Relaxed structures: PdSe2 on MoS2

In the stack, the two sheets are strained by up to about 3% to share a cell.

The stack (Mo15Pd8S30Se16), relaxed in r2SCAN+rVV10:
69
Lattice="11.5709 0 0 -0.2177 11.3666 0 0 0 21.8834" pbc="T T F"
S 6.687 0.253 7.008
S 3.585 1.011 6.998
S 0.478 1.771 6.997
S 8.953 2.525 7.009
S 5.853 3.287 6.999
S 2.748 4.049 7.001
S 11.224 4.801 7.013
S 8.128 5.555 7.004
S 5.021 6.321 7.002
S 1.925 7.074 7.014
S 10.402 7.823 7.004
S 7.292 8.591 6.997
S 4.196 9.346 7.01
S 1.099 10.099 7.003
S 9.563 10.864 6.996
Mo 2.264 2.279 8.546
Mo 9.082 9.092 8.543
Mo 11.349 11.363 8.546
Mo 8.468 0.757 8.562
Mo 5.368 1.52 8.553
Mo 10.735 3.032 8.561
Mo 7.633 3.79 8.558
Mo 4.533 4.551 8.551
Mo 1.435 5.306 8.566
Mo 9.906 6.062 8.566
Mo 6.81 6.822 8.55
Mo 3.709 7.581 8.565
Mo 0.609 8.337 8.564
Mo 5.979 9.853 8.561
Mo 2.878 10.61 8.558
S 6.684 0.256 10.12
S 3.581 1.021 10.089
S 0.482 1.756 10.094
S 8.952 2.528 10.118
S 5.844 3.293 10.103
S 2.755 4.04 10.117
S 11.224 4.799 10.124
S 8.116 5.557 10.114
S 5.034 6.316 10.107
S 1.924 7.075 10.119
S 10.392 7.835 10.115
S 7.309 8.59 10.095
S 4.195 9.35 10.124
S 1.094 10.111 10.117
S 9.571 10.85 10.101
Se 9.55 6.473 13.346
Se 0.831 8.089 13.33
Se 3.87 0.774 13.4
Se 9.657 0.8 13.367
Se 0.939 2.418 13.373
Se 6.736 2.387 13.367
Se 3.759 6.466 13.354
Se 6.601 8.088 13.366
Pd 0.312 0.168 14.104
Pd 6.101 0.155 14.125
Pd 3.154 3.012 14.113
Pd 8.942 3.017 14.12
Pd 5.987 5.845 14.105
Pd 0.203 5.853 14.1
Pd 3.037 8.693 14.104
Pd 8.825 8.696 14.097
Se 5.359 3.619 14.886
Se 11.14 3.634 14.911
Se 2.422 5.23 14.881
Se 8.21 5.236 14.875
Se 5.237 9.299 14.913
Se 11.031 9.302 14.874
Se 2.302 10.899 14.905
Se 8.106 10.904 14.881
